Relaxed surfaces of SrCa3Ni13 (R3m)

Miller indices refer to the conventional cell with roughly a = 4.9 Å, c = 38.0 Å. A slab's termination, or an adsorbate's site, needn't be the most stable one. Unless it was free, the lattice is the bulk crystal's, which may come from another functional.

A (0001) slab (6 Ca, 26 Ni and 2 Sr atoms, net moment 0.1 μB), relaxed in r2SCAN with the first 20 atoms held:
34
Lattice="4.8781 0 0 -2.439 4.2245 0 0 0 39.0251" pbc="T T F"
Ni -1.219 2.113 13.286
Ni 1.219 2.113 13.286
Ni 0 4.224 13.286
Ca 0 0 15.112
Ni 2.439 1.408 15.257
Ni 0 2.816 15.258
Ni -1.216 2.114 17.167
Ni 1.216 2.114 17.167
Ni 0 4.221 17.167
Ca 0 0 18.62
Sr 0 2.816 20.405
Ni 1.216 0.702 22.117
Ni 3.662 0.702 22.117
Ni 2.439 2.821 22.117
Ni 0 0 24.03
Ni 2.439 1.408 24.021
Ca 0 2.816 24.113
Ni 1.22 0.704 25.991
Ni 3.658 0.704 25.991
Ni 2.439 2.816 25.991
Sr 0 0 7.622
Ni 2.439 0 9.414
Ni -1.219 2.112 9.414
Ni 1.219 2.112 9.414
Ni 2.439 1.408 11.325
Ni 0 2.816 11.322
Ca 0 0 11.39
Ca 0 2.816 27.851
Ni 0 0 27.961
Ni 2.439 1.408 27.96
Ni 1.22 0.704 29.869
Ni 3.658 0.704 29.869
Ni 2.439 2.816 29.869
Ca 0 2.816 31.414

A (02-21) slab (18 Ca, 78 Ni and 6 Sr atoms, net moment 0.1 μB), relaxed in r2SCAN with the first 36 atoms held:
102
Lattice="4.8781 0 0 -2.439 25.4494 0 0 0 27.5692" pbc="T T F"
Ni 2.439 14.426 11.433
Ni 2.439 23.177 11.918
Ni 0 1.664 12.136
Sr 0 6.803 12.421
Ni 2.439 8.512 12.511
Ni -1.216 21.236 12.518
Ni 1.216 21.236 12.518
Ca 0 10.504 12.626
Ni 2.439 12.38 12.731
Ni -1.22 25.105 12.73
Ni 1.22 25.105 12.73
Ca 0 14.203 12.831
Ni 1.216 3.53 12.943
Ni 3.662 3.53 12.943
Ni 2.439 16.255 12.949
Ca 0 17.706 13.025
Ni 0 23.108 13.325
Ni 2.439 1.584 13.542
Ni 2.439 10.335 14.027
Ni 2.439 14.272 14.245
Sr 2.439 19.41 14.53
Ni 1.216 8.395 14.627
Ni 3.662 8.395 14.627
Ni 0 21.12 14.62
Ca 2.439 23.112 14.735
Ni 1.22 12.263 14.839
Ni 3.658 12.263 14.839
Ni 0 24.988 14.84
Ca 0 1.362 14.94
Ni 2.439 3.413 15.058
Ca 0 4.864 15.134
Ni -1.223 16.138 15.052
Ni 1.223 16.138 15.052
Ni 0 10.266 15.434
Ni 0 14.192 15.651
Ni 0 22.943 16.136
Sr 2.439 6.779 7.917
Ni 0 23.318 7.905
Ni 2.439 1.906 8.149
Ca 2.439 18.347 8.127
Ca 2.439 10.688 8.34
Ni 0 8.749 8.411
Ni -1.222 21.295 8.367
Ni 1.222 21.295 8.367
Ni -1.198 25.306 8.531
Ni 1.198 25.306 8.531
Ni 0 12.623 8.646
Ca 2.439 14.568 8.576
Ni 1.228 3.821 8.797
Ni 3.65 3.821 8.797
Ni 2.439 23.297 8.79
Ni 0 16.632 8.853
Ni 0 1.809 9.017
Ni 0 10.581 9.845
Ni 0 14.544 10.045
Ni 1.247 8.589 10.361
Ni 3.631 8.589 10.361
Sr 0 19.515 10.381
Ni 2.439 21.406 10.388
Ca 0 23.304 10.531
Ni 1.236 12.509 10.623
Ni 3.642 12.509 10.623
Ni 2.439 25.212 10.574
Ca 2.439 1.604 10.744
Ni 0 3.593 10.817
Ni -1.253 16.415 10.792
Ni 1.253 16.415 10.792
Ca 2.439 5.13 10.951
Ni 2.439 10.485 11.16
Ni 2.439 1.441 16.403
Sr 2.439 6.561 16.532
Ni 0 8.337 16.772
Ca 2.439 10.265 16.819
Ni -1.182 20.951 16.775
Ni 1.182 20.951 16.775
Ni -1.203 24.864 16.948
Ni 1.203 24.864 16.948
Ni 0 12.144 16.991
Ca 2.439 14.031 17.029
Ni 1.246 3.335 17.194
Ni 3.632 3.335 17.194
Ni 0 15.981 17.169
Ca 2.439 17.677 17.251
Ni 2.439 22.83 17.521
Ni 0 1.346 17.747
Ni 0 10.036 18.555
Ni 0 14.016 18.748
Ni 2.439 20.725 18.689
Ni 1.226 8.003 18.797
Ni 3.652 8.003 18.797
Ni 2.439 24.743 18.926
Ni 1.244 12.003 19.026
Ni 3.634 12.003 19.026
Ca 0 22.81 18.98
Ni 0 3.231 19.141
Ca 2.439 1.246 19.234
Ni -1.23 15.996 19.176
Ni 1.23 15.996 19.176
Ni 2.439 9.949 19.404
Ca 2.439 5.022 19.523
Sr 0 18.937 19.555
Ni 2.439 13.978 19.652

A (01-12) slab (18 Ca, 78 Ni and 6 Sr atoms), relaxed in r2SCAN with the first 34 atoms held:
102
Lattice="4.8781 0 0 0 26.0272 0 0 0 27.3786" pbc="T T F"
Ca 2.439 2.703 11.824
Ca 2.439 15.717 11.824
Ni 0 4.708 12.273
Ni 0 17.722 12.273
Ni 0 11.706 12.378
Ni 0 24.719 12.378
Ca 2.439 6.128 12.584
Ca 2.439 19.141 12.584
Ni 1.223 9.694 12.655
Ni 3.655 9.694 12.655
Ni 1.223 22.707 12.655
Ni 3.655 22.707 12.655
Ni 0 2.541 13.231
Ni 0 15.555 13.231
Ni 1.219 0.463 13.491
Ni 3.659 0.463 13.491
Ni 1.219 13.476 13.491
Ni 3.659 13.476 13.491
Ni 2.439 11.41 13.754
Ni 2.439 24.423 13.754
Ni 1.216 4.252 14.329
Ni 3.662 4.252 14.329
Sr 0 7.566 14.345
Ni 1.216 17.266 14.329
Ni 3.662 17.266 14.329
Sr 0 20.579 14.345
Ni 2.439 2.235 14.605
Ni 2.439 15.248 14.605
Ni 2.439 9.238 14.711
Ni 2.439 22.251 14.711
Ca 0 11.185 15.147
Ca 0 24.199 15.147
Ni 2.439 0.005 15.554
Ni 2.439 13.019 15.554
Ca 0 3.631 7.723
Ca 0 16.645 7.723
Ca 0 7.455 7.895
Ca 0 20.468 7.895
Ni 2.439 5.701 8.273
Ni 2.439 18.715 8.273
Ni 2.439 12.564 8.444
Ni 2.439 25.578 8.444
Ni 1.216 10.48 8.559
Ni 3.662 10.48 8.559
Ni 1.216 23.493 8.559
Ni 3.662 23.493 8.559
Ni 2.439 3.516 9.217
Ni 2.439 16.529 9.217
Ni 0 12.4 9.292
Ni 0 25.414 9.292
Ni 1.25 1.42 9.378
Ni 3.628 1.42 9.378
Ni 1.25 14.434 9.378
Ni 3.628 14.434 9.378
Ni 1.177 5.268 10.16
Ni 3.701 5.268 10.16
Ni 1.177 18.282 10.16
Ni 3.701 18.282 10.16
Sr 2.439 8.381 10.262
Sr 2.439 21.395 10.262
Ni 0 3.199 10.427
Ni 0 16.212 10.427
Ni 0 10.244 10.568
Ni 0 23.258 10.568
Ca 2.439 12.063 11.02
Ca 2.439 25.077 11.02
Ni 0 0.904 11.366
Ni 0 13.917 11.366
Ca 0 1.838 15.963
Ca 0 14.852 15.963
Ni 2.439 3.745 16.398
Ni 2.439 16.759 16.398
Ni 2.439 10.733 16.527
Ni 2.439 23.746 16.527
Ca 0 5.381 16.754
Ni 1.259 8.68 16.819
Ni 3.619 8.68 16.819
Ca 0 18.394 16.754
Ni 1.259 21.694 16.819
Ni 3.619 21.694 16.819
Ni 2.439 1.546 17.598
Ni 1.234 12.501 17.581
Ni 3.645 12.501 17.581
Ni 2.439 14.56 17.598
Ni 1.234 25.515 17.581
Ni 3.645 25.515 17.581
Ni 0 10.402 17.855
Ni 0 23.416 17.855
Ni 1.201 3.379 18.373
Ni 3.677 3.379 18.373
Ni 1.201 16.393 18.373
Ni 3.677 16.393 18.373
Ni 0 1.3 18.599
Ni 0 14.313 18.599
Ni 0 8.141 18.667
Ni 0 21.155 18.667
Sr 2.439 6.267 19.213
Sr 2.439 19.28 19.213
Ca 2.439 10.247 19.294
Ca 2.439 23.26 19.294
Ni 0 12.142 19.484
Ni 0 25.155 19.484

A (02-21) slab (18 Ca, 78 Ni and 6 Sr atoms, net moment 0.9 μB), relaxed in r2SCAN with the first 44 atoms held:
102
Lattice="4.8781 0 0 -2.439 25.4494 0 0 0 28.8656" pbc="T T F"
Ni 2.439 12.38 11.918
Ni -1.22 25.105 11.917
Ni 1.22 25.105 11.917
Ca 0 14.203 12.019
Ni 1.216 3.53 12.13
Ni 3.662 3.53 12.13
Ni 2.439 16.255 12.136
Ca 0 17.706 12.213
Ni 0 23.108 12.512
Ni 2.439 1.584 12.73
Ni 2.439 10.335 13.214
Ni 2.439 14.272 13.433
Sr 2.439 19.41 13.717
Ni 1.216 8.395 13.814
Ni 3.662 8.395 13.814
Ni 0 21.12 13.808
Ca 2.439 23.112 13.923
Ni 1.22 12.263 14.026
Ni 3.658 12.263 14.026
Ni 0 24.988 14.027
Ca 0 1.362 14.128
Ni 2.439 3.413 14.245
Ni -1.223 16.138 14.239
Ni 1.223 16.138 14.239
Ca 0 4.864 14.322
Ni 0 10.266 14.621
Ni 0 14.192 14.839
Ni 0 22.943 15.324
Ni 2.439 1.43 15.542
Sr 2.439 6.569 15.826
Ni 0 8.278 15.917
Ni -1.223 21.002 15.923
Ni 1.223 21.002 15.923
Ca 2.439 10.271 16.032
Ni 0 12.146 16.136
Ni -1.219 24.871 16.135
Ni 1.219 24.871 16.135
Ca 2.439 13.97 16.237
Ni 1.223 3.297 16.348
Ni 3.655 3.297 16.348
Ni 0 16.021 16.354
Ca 2.439 17.472 16.431
Ni 2.439 22.874 16.73
Ni 0 1.35 16.948
Ca 2.439 17.714 7.488
Ca 2.439 14.2 7.758
Ni 0 12.481 7.911
Ni 0 16.463 8
Ni 0 10.503 9.139
Ni 0 14.478 9.249
Ca 2.439 5.494 9.45
Sr 0 19.533 9.405
Ni 1.216 8.49 9.665
Ni 3.662 8.49 9.665
Ni 2.439 21.316 9.7
Ca 0 23.333 9.658
Ca 2.439 1.733 9.875
Ni 1.23 12.469 9.856
Ni 3.648 12.469 9.856
Ni 2.439 25.227 9.927
Ni -1.243 16.376 9.971
Ni 1.243 16.376 9.971
Ni 2.439 10.441 10.133
Ni 0 3.793 10.168
Ni 2.439 14.422 10.575
Ni 2.439 23.18 11.122
Ni 0 1.675 11.328
Sr 0 6.685 11.675
Ni 2.439 8.553 11.692
Ni -1.2 21.233 11.691
Ni 1.2 21.233 11.691
Ca 0 10.452 11.816
Ni 0 10.026 17.487
Ni 0 13.933 17.925
Ni 1.18 8.038 18.102
Ni 3.698 8.038 18.102
Ni 2.439 20.945 18.084
Ni 1.246 11.935 18.203
Ni 3.632 11.935 18.203
Ca 0 22.877 18.151
Ca 2.439 1.26 18.32
Ni 2.439 24.808 18.264
Ni 0 3.198 18.441
Ni -1.23 15.884 18.367
Ni 1.23 15.884 18.367
Ca 2.439 4.911 18.532
Sr 0 18.9 18.514
Ni 2.439 9.925 18.74
Ni 2.439 13.884 18.869
Ni 2.439 22.898 19.81
Ni 0 1.35 20.032
Ni 2.439 7.979 20.037
Ni -1.212 20.987 20.132
Ni 1.212 20.987 20.132
Ca 0 10.105 20.227
Ni -1.189 24.822 20.307
Ni 1.189 24.822 20.307
Ni 1.222 3.317 20.468
Ni 3.656 3.317 20.468
Sr 0 6.227 20.853
Ni 0 22.878 20.873
Ni 2.439 1.332 20.962

A (10-11) slab (18 Ca, 78 Ni and 6 Sr atoms, net moment 0.3 μB), relaxed in r2SCAN with the first 40 atoms held:
102
Lattice="4.8781 0 0 0 25.566 0 0 0 27.9964" pbc="T T F"
Ni 0 0.471 11.692
Ni 2.439 13.254 11.692
Ca 0 11.387 11.899
Ca 2.439 24.17 11.899
Ni 2.439 9.403 12.114
Ni 0 22.186 12.114
Sr 0 7.702 12.307
Sr 2.439 20.485 12.307
Ni 0 2.587 12.874
Ni 2.439 15.37 12.874
Ni 2.439 11.452 13.308
Ni 0 24.235 13.308
Ni 1.216 4.561 13.362
Ni 3.662 4.561 13.362
Ni 1.223 17.344 13.362
Ni 3.655 17.344 13.362
Ni 1.219 0.704 13.791
Ni 3.659 0.704 13.791
Ni 1.22 13.487 13.791
Ni 3.658 13.487 13.791
Ni 1.216 9.636 14.22
Ni 3.662 9.636 14.22
Ni 1.223 22.419 14.22
Ni 3.655 22.419 14.22
Ni 2.439 2.74 14.274
Ni 0 15.523 14.274
Ni 0 11.615 14.707
Ni 2.439 24.398 14.707
Ca 0 6.238 15.303
Ca 2.439 19.021 15.303
Ni 2.439 4.794 15.467
Ni 0 17.577 15.467
Ca 0 2.752 15.69
Ca 2.439 15.535 15.69
Ni 2.439 0.937 15.891
Ni 0 13.72 15.891
Ca 2.439 11.853 16.098
Ca 0 24.636 16.098
Ni 0 9.868 16.313
Ni 2.439 22.651 16.313
Ca 0 23.751 7.728
Sr 2.439 7.057 7.91
Sr 0 19.771 7.873
Ni 2.439 21.799 8.019
Ni 0 8.978 8.103
Ni 2.439 2.156 8.887
Ni 0 14.977 8.9
Ni 1.233 4.188 9.208
Ni 3.645 4.188 9.208
Ni 1.21 16.994 9.223
Ni 3.668 16.994 9.223
Ni 2.439 23.758 9.223
Ni 0 10.965 9.256
Ni 1.243 0.212 9.634
Ni 3.635 0.212 9.634
Ni 1.194 13.022 9.644
Ni 3.684 13.022 9.644
Ni 0 2.228 9.773
Ni 2.439 15.032 9.787
Ni 1.252 9.074 10.025
Ni 3.626 9.074 10.025
Ni 1.186 21.887 9.979
Ni 3.692 21.887 9.979
Ni 2.439 11.105 10.227
Ni 0 23.895 10.462
Ca 2.439 5.818 11.13
Ca 0 18.619 11.134
Ni 0 4.263 11.244
Ni 2.439 17.066 11.257
Ca 2.439 2.327 11.506
Ca 0 15.106 11.514
Sr 2.439 8.149 16.43
Sr 0 20.922 16.413
Ni 2.439 3.081 17.103
Ni 0 15.858 17.115
Ni 0 11.909 17.544
Ni 1.25 5.074 17.598
Ni 3.628 5.074 17.598
Ni 1.193 17.85 17.596
Ni 3.686 17.85 17.596
Ni 2.439 24.705 17.738
Ni 1.239 1.188 17.967
Ni 3.639 1.188 17.967
Ni 1.198 13.949 17.994
Ni 3.68 13.949 17.994
Ni 1.231 10.053 18.392
Ni 3.647 10.053 18.392
Ni 1.199 22.798 18.364
Ni 3.679 22.798 18.364
Ni 0 3.224 18.464
Ni 2.439 15.971 18.457
Ni 2.439 12.033 18.825
Ni 0 24.832 18.777
Ni 0 5.301 19.538
Ni 2.439 18.056 19.534
Ca 2.439 7.112 19.62
Ca 0 19.88 19.603
Ni 0 1.325 19.897
Ca 2.439 3.275 19.92
Ni 2.439 14.113 19.961
Ca 0 16.101 19.951
Ca 0 12.188 20.27

A (10-11) slab (18 Ca, 78 Ni and 6 Sr atoms), relaxed in r2SCAN with the first 38 atoms held:
102
Lattice="4.8781 0 0 0 25.566 0 0 0 27.7811" pbc="T T F"
Ca 0 11.387 11.683
Ca 2.439 24.17 11.683
Ni 2.439 9.403 11.899
Ni 0 22.186 11.899
Sr 0 7.702 12.092
Sr 2.439 20.485 12.092
Ni 0 2.587 12.659
Ni 2.439 15.37 12.659
Ni 1.216 4.561 13.146
Ni 3.662 4.561 13.146
Ni 2.439 11.452 13.093
Ni 1.223 17.344 13.146
Ni 3.655 17.344 13.146
Ni 0 24.235 13.093
Ni 1.219 0.704 13.576
Ni 3.659 0.704 13.576
Ni 1.22 13.487 13.576
Ni 3.658 13.487 13.576
Ni 1.216 9.636 14.005
Ni 3.662 9.636 14.005
Ni 1.223 22.419 14.005
Ni 3.655 22.419 14.005
Ni 2.439 2.74 14.059
Ni 0 15.523 14.059
Ni 0 11.615 14.492
Ni 2.439 24.398 14.492
Ca 0 6.238 15.088
Ca 2.439 19.021 15.088
Ni 2.439 4.794 15.252
Ni 0 17.577 15.252
Ca 0 2.752 15.474
Ca 2.439 15.535 15.474
Ni 2.439 0.937 15.676
Ni 0 13.72 15.676
Ca 2.439 11.853 15.882
Ca 0 24.636 15.882
Ni 0 9.868 16.098
Ni 2.439 22.651 16.098
Sr 2.439 7.053 7.688
Sr 0 19.836 7.688
Ni 0 8.97 7.89
Ni 2.439 21.753 7.89
Ni 2.439 2.196 8.675
Ni 0 14.979 8.675
Ni 1.229 4.214 9.004
Ni 3.649 4.214 9.004
Ni 0 10.958 9.039
Ni 1.21 16.997 9.004
Ni 3.668 16.997 9.004
Ni 2.439 23.741 9.039
Ni 1.247 0.235 9.399
Ni 3.631 0.235 9.399
Ni 1.192 13.018 9.399
Ni 3.686 13.018 9.399
Ni 0 2.246 9.556
Ni 2.439 15.029 9.556
Ni 1.252 9.068 9.811
Ni 3.626 9.068 9.811
Ni 1.187 21.851 9.811
Ni 3.692 21.851 9.811
Ni 2.439 11.101 9.992
Ni 0 23.884 9.992
Ca 2.439 5.831 10.922
Ca 0 18.614 10.922
Ni 0 4.276 11.037
Ni 2.439 17.059 11.037
Ca 2.439 2.315 11.292
Ca 0 15.098 11.292
Ni 0 0.452 11.429
Ni 2.439 13.235 11.429
Sr 2.439 8.146 16.214
Sr 0 20.929 16.214
Ni 2.439 3.079 16.901
Ni 0 15.862 16.901
Ni 0 11.912 17.33
Ni 2.439 24.695 17.33
Ni 1.248 5.074 17.383
Ni 3.63 5.074 17.383
Ni 1.191 17.857 17.383
Ni 3.687 17.857 17.383
Ni 1.24 1.17 17.778
Ni 3.638 1.17 17.778
Ni 1.199 13.953 17.778
Ni 3.679 13.953 17.778
Ni 0 3.196 18.242
Ni 1.232 10.056 18.175
Ni 3.646 10.056 18.175
Ni 2.439 15.979 18.242
Ni 1.207 22.839 18.175
Ni 3.671 22.839 18.175
Ni 2.439 12.037 18.609
Ni 0 24.82 18.609
Ni 0 5.287 19.318
Ni 2.439 18.07 19.318
Ca 2.439 7.117 19.401
Ca 0 19.9 19.401
Ni 0 1.337 19.745
Ca 2.439 3.329 19.736
Ni 2.439 14.12 19.745
Ca 0 16.112 19.736
Ca 0 12.196 20.054
Ca 2.439 24.979 20.054

A (02-27) slab (18 Ca, 78 Ni and 6 Sr atoms, net moment 0.3 μB), relaxed in r2SCAN with the first 39 atoms held:
102
Lattice="4.8781 0 0 2.439 27.2553 0 0 0 28.617" pbc="T T F"
Ni 4.878 7.731 12.202
Ni 3.662 21.356 12.208
Ni 6.094 21.356 12.208
Ni 2.439 23.387 12.239
Ca 2.439 0.18 12.299
Ca 2.439 9.59 12.928
Ni 4.878 2.095 13.045
Ni 4.878 13.688 13.007
Ni 3.655 15.724 13.04
Ni 6.101 15.724 13.04
Ca 2.439 3.451 13.567
Ni 4.878 11.341 13.608
Sr 2.439 18.997 13.556
Ni 4.878 22.886 13.555
Ni 3.658 24.969 13.607
Ni 6.098 24.969 13.607
Ni 2.439 27.063 13.664
Ni 1.223 6.965 14.178
Ni 3.655 6.965 14.178
Ni 4.878 8.996 14.208
Ni 4.878 20.595 14.171
Ca 2.439 13.044 14.268
Ca 2.439 22.454 14.897
Ni 1.216 1.333 15.009
Ni 3.662 1.333 15.009
Ni 4.878 14.958 15.015
Ni 4.878 26.552 14.977
Sr 4.878 4.606 15.526
Ni 2.439 8.495 15.524
Ca 2.439 16.314 15.536
Ni 1.219 10.577 15.576
Ni 3.659 10.577 15.576
Ni 4.878 12.671 15.634
Ni 4.878 24.205 15.577
Ni 2.439 6.203 16.14
Ni 3.655 19.828 16.147
Ni 6.102 19.828 16.147
Ni 4.878 21.859 16.177
Ca 2.439 25.908 16.237
Ni 2.439 0.074 7.889
Ni 3.663 23.026 8.335
Ni 6.093 23.026 8.335
Ca 4.878 1.877 8.355
Ni 4.878 25.064 8.394
Ca 4.878 5.612 9.148
Ni 2.439 3.818 9.269
Sr 4.878 20.599 9.395
Ni 2.439 24.651 9.415
Ni 3.65 26.643 9.716
Ni 6.106 26.643 9.716
Ni 2.439 1.497 9.774
Ni 2.439 12.72 9.829
Ni 2.439 22.266 10.228
Ni 1.227 8.379 10.28
Ni 3.651 8.379 10.28
Ca 4.878 14.494 10.266
Ni 2.439 10.455 10.385
Ca 4.878 24.011 10.935
Ni 4.878 0.941 11.024
Ni 1.18 3.013 11.053
Ni 3.698 3.013 11.053
Ni 2.439 16.465 11.173
Ni 4.878 10.061 11.359
Sr 2.439 6.026 11.62
Ca 4.878 17.834 11.595
Ni 2.439 25.757 11.622
Ni 1.202 12.094 11.666
Ni 3.676 12.094 11.666
Ni 2.439 14.182 11.713
Ca 4.878 8.012 16.823
Ni 2.439 12.153 16.888
Ni 2.439 0.501 16.975
Ni 3.677 14.19 17.065
Ni 6.079 14.19 17.065
Ni 2.439 21.403 17.407
Ni 3.637 23.445 17.501
Ni 6.119 23.445 17.501
Ca 4.878 2.093 17.568
Ni 2.439 9.762 17.58
Sr 4.878 17.499 17.624
Ni 4.878 25.432 17.877
Ni 2.439 19.175 18.028
Ni 1.266 5.208 18.125
Ni 3.612 5.208 18.125
Ni 2.439 7.295 18.173
Ca 4.878 11.468 18.228
Ni 2.439 25.1 18.738
Ca 4.878 21.107 18.852
Ni 3.648 27.167 18.902
Ni 6.108 27.167 18.902
Ni 2.439 13.202 18.964
Ni 4.878 6.785 19.312
Ni 1.186 8.851 19.432
Ni 3.693 8.851 19.432
Ca 4.878 14.637 19.739
Ni 2.439 10.786 19.84
Ni 4.878 4.517 19.926
Sr 2.439 2.593 20.156
Ni 4.878 10.432 20.72
Ca 2.439 6.484 20.787
Ni 1.215 12.455 20.857
Ni 3.663 12.455 20.857

A (20-25) slab (18 Ca, 78 Ni and 6 Sr atoms, net moment 0.3 μB), relaxed in r2SCAN with the first 58 atoms held:
102
Lattice="4.8781 0 0 -2.439 26.3678 0 0 0 30.2399" pbc="T T F"
Ni 2.439 18.287 11.99
Ni 0 7.131 12.163
Ni 2.439 12.275 12.19
Ni -1.223 20.313 12.157
Ni 1.223 20.313 12.157
Ni -1.223 25.461 12.197
Ni 1.223 25.461 12.197
Ni 0 1.124 12.362
Ca 2.439 5.15 12.708
Sr 0 10.627 12.651
Ni 2.439 14.488 13.043
Ni 0 3.39 13.196
Ni -1.22 16.574 13.195
Ni 1.22 16.574 13.195
Ni 0 18.661 13.348
Ca 2.439 1.58 13.697
Ca 2.439 22.278 13.807
Ni 0 5.667 14.026
Ni 1.216 7.693 14.193
Ni 3.662 7.693 14.193
Ni 1.216 12.841 14.232
Ni 3.662 12.841 14.232
Ni 0 20.879 14.198
Ni 2.439 26.023 14.226
Ni 0 14.872 14.398
Ca 2.439 18.898 14.743
Sr 0 24.375 14.687
Ni 0 1.868 15.078
Ni 1.219 3.954 15.231
Ni 3.659 3.954 15.231
Ni 0 17.138 15.232
Ni 2.439 6.041 15.383
Ca 2.439 15.327 15.733
Ca 0 9.658 15.842
Ni 0 19.415 16.061
Ni 2.439 8.259 16.234
Ni -1.216 21.441 16.228
Ni 1.216 21.441 16.228
Ni 1.223 0.221 16.268
Ni 3.655 0.221 16.268
Ni 0 13.403 16.261
Ni 2.439 2.252 16.433
Sr 2.439 11.755 16.723
Ca 0 6.278 16.779
Ni 0 15.616 17.114
Ni 2.439 4.518 17.267
Ni -1.219 17.702 17.266
Ni 1.219 17.702 17.266
Ni 2.439 19.789 17.419
Ca 0 2.708 17.768
Ca 0 23.406 17.878
Ni 2.439 6.795 18.097
Ni 2.439 0.783 18.297
Ni 1.223 8.821 18.264
Ni 3.655 8.821 18.264
Ni -1.223 13.969 18.303
Ni 1.223 13.969 18.303
Ni 2.439 22.007 18.27
Ca 0 7.929 8.233
Ni 2.439 6.207 8.27
Ca 0 4.144 8.544
Ni 2.439 2.247 9.226
Ca 0 20.935 9.367
Ca 0 0.408 9.578
Ni 2.439 4.462 9.924
Ni 1.212 6.464 10.189
Ni 3.666 6.464 10.189
Ni 2.439 19.844 10.221
Ni 0 24.876 10.273
Ca 0 17.726 10.641
Sr 2.439 23.152 10.607
Ni 2.439 0.733 11.02
Ni 1.202 2.8 11.15
Ni 3.676 2.8 11.15
Ni 0 4.854 11.333
Ni 2.439 16.025 11.268
Ca 2.439 8.508 11.548
Ca 0 14.145 11.608
Ni 2.434 15.997 18.434
Ca 0.003 20.008 18.798
Ni 1.212 5.131 19.231
Ni 3.666 5.13 19.232
Ni 2.438 3.128 19.287
Ni -0.001 7.142 19.322
Ni 2.443 18.24 19.332
Sr 2.437 25.376 19.369
Ca -0.006 16.347 19.793
Ni -1.21 22.497 20.218
Ni 1.213 22.489 20.224
Ni 1.212 1.464 20.253
Ni 3.666 1.465 20.252
Ni 2.44 14.464 20.264
Ni 0.001 3.489 20.39
Sr 0.003 12.372 20.447
Ni 2.449 20.513 20.389
Ni -1.202 18.704 21.323
Ni 1.187 18.737 21.309
Ni -0.02 20.776 21.326
Ni 2.4 16.72 21.45
Ni 1.202 14.838 22.181
Ni -1.17 14.884 22.15
Ni 0.035 16.936 22.389
